Relaxed structures: I4/mmm WSi2(001) on P63/mmc WS2(0001)

5 cells of WSi2(001) on 6 of WS2(0001), with [100] along [11-20]; the film is strained by +2.8% and −1.1% in the plane and −0.2% along its normal. The learned potential PET-MAD placed the film on the substrate, for up to three pairs of terminations. DFT then relaxed up to 6 Å on each side of the interface, with the rest of the substrate held and the rest of the film rigid, and the same atoms of each slab alone.

The interface (48 S, 30 Si and 39 W atoms), relaxed in r2SCAN+rVV10:
117
Lattice="3.1674 0 0 0 16.4583 0 0 0 48" pbc="T T F"
S 1.585 0.913 6.792
S 0.001 3.656 6.792
S 1.585 6.399 6.792
S 0.001 9.143 6.792
S 1.585 11.886 6.792
S 0.001 14.629 6.792
W 3.167 1.827 8.354
W 1.583 4.57 8.354
W 3.167 7.314 8.354
W 1.583 10.056 8.354
W 3.167 12.8 8.354
W 1.583 15.543 8.354
S 1.584 0.914 9.916
S 0 3.657 9.916
S 1.584 6.4 9.916
S 0 9.143 9.916
S 1.584 11.886 9.916
S 0 14.63 9.916
S 0 1.829 12.969
S 1.584 4.572 12.969
S 0 7.315 12.969
S 1.584 10.058 12.969
S 0 12.801 12.969
S 1.584 15.544 12.969
W 1.584 0.914 14.53
W 0 3.657 14.53
W 1.584 6.401 14.53
W 0 9.143 14.53
W 1.584 11.887 14.53
W 0 14.63 14.53
S 0 1.829 16.092
S 1.584 4.572 16.092
S 0 7.315 16.092
S 1.584 10.058 16.092
S 0 12.801 16.092
S 1.584 15.544 16.092
S 1.584 0.914 19.178
S 0 3.657 19.178
S 1.584 6.401 19.178
S 0 9.143 19.178
S 1.584 11.887 19.178
S 0 14.63 19.178
W 0 1.829 20.74
W 1.584 4.572 20.74
W 0 7.315 20.74
W 1.584 10.058 20.74
W 0 12.801 20.74
W 1.584 15.544 20.74
S 1.584 0.914 22.302
S 0 3.657 22.302
S 1.584 6.401 22.302
S 0 9.143 22.302
S 1.584 11.887 22.302
S 0 14.63 22.302
S 0.001 1.857 25.309
S 1.585 10.045 25.346
S 0.001 12.798 25.313
S 1.585 15.547 25.299
S 1.585 4.583 25.369
S 0.001 7.31 25.372
W 1.585 0.919 26.855
W 0.001 3.652 26.919
W 1.585 6.407 26.941
W 0.001 9.149 26.921
W 1.585 11.893 26.882
W 0.001 14.636 26.866
S 0.001 1.792 28.445
S 0.001 12.817 28.44
S 1.585 15.548 28.433
S 1.585 4.553 28.501
S 0.001 7.334 28.505
S 1.585 10.089 28.48
Si 1.579 1.33 31.245
Si 1.579 7.945 31.246
Si 1.578 4.636 31.281
Si 1.578 11.186 31.259
Si 1.578 14.532 31.255
W 3.162 3.004 32.477
W 3.162 6.269 32.485
W 3.162 9.568 32.494
W 3.162 12.859 32.478
W 3.162 16.156 32.495
Si 1.578 1.341 33.752
Si 1.578 4.635 33.771
Si 1.578 7.925 33.754
Si 1.578 11.214 33.758
Si 1.578 14.509 33.756
Si 3.162 12.863 35.045
Si 3.162 16.152 35.05
Si 3.162 2.986 35.05
Si 3.162 6.282 35.051
Si 3.162 9.572 35.051
W 1.578 1.342 36.348
W 1.578 4.634 36.348
W 1.578 7.925 36.348
W 1.578 11.217 36.348
W 1.578 14.509 36.348
Si 3.164 2.987 37.629
Si 3.164 6.279 37.629
Si 3.164 9.57 37.629
Si 3.164 12.862 37.629
Si 3.164 16.154 37.629
Si 1.583 1.339 38.929
Si 1.583 4.631 38.929
Si 1.583 7.923 38.929
Si 1.583 11.214 38.929
Si 1.583 14.506 38.929
W 3.166 2.986 40.18
W 3.166 6.277 40.18
W 3.166 9.569 40.18
W 3.166 12.861 40.18
W 3.166 16.152 40.18
Si 1.585 1.338 41.44
Si 1.585 4.63 41.44
Si 1.585 7.922 41.44
Si 1.585 11.213 41.44
Si 1.585 14.505 41.44

The strained slab of I4/mmm WSi2(001) alone (30 Si and 15 W atoms), relaxed in r2SCAN+rVV10:
45
Lattice="3.1674 0 0 0 16.4583 0 0 0 24" pbc="T T F"
Si 1.575 1.343 6.918
Si 1.575 4.635 6.918
Si 1.575 7.927 6.918
Si 1.575 11.219 6.918
Si 1.575 14.51 6.918
W 3.159 2.989 8.136
W 3.159 6.281 8.136
W 3.159 9.573 8.136
W 3.159 12.864 8.136
W 3.159 16.156 8.136
Si 1.576 1.343 9.41
Si 1.576 4.635 9.41
Si 1.576 7.927 9.41
Si 1.576 11.219 9.41
Si 1.576 14.51 9.41
Si 3.159 2.99 10.705
Si 3.159 6.282 10.705
Si 3.159 9.574 10.705
Si 3.159 12.865 10.705
Si 3.159 16.157 10.705
W 1.575 1.345 12
W 1.575 4.636 12
W 1.575 7.928 12
W 1.575 11.22 12
W 1.575 14.511 12
Si 3.16 2.99 13.281
Si 3.16 6.281 13.281
Si 3.16 9.573 13.281
Si 3.16 12.865 13.281
Si 3.16 16.156 13.281
Si 1.58 1.342 14.582
Si 1.58 4.634 14.582
Si 1.58 7.925 14.582
Si 1.58 11.217 14.582
Si 1.58 14.509 14.582
W 3.163 2.988 15.833
W 3.163 6.28 15.833
W 3.163 9.572 15.833
W 3.163 12.863 15.833
W 3.163 16.155 15.833
Si 1.582 1.341 17.092
Si 1.582 4.633 17.092
Si 1.582 7.924 17.092
Si 1.582 11.216 17.092
Si 1.582 14.508 17.092
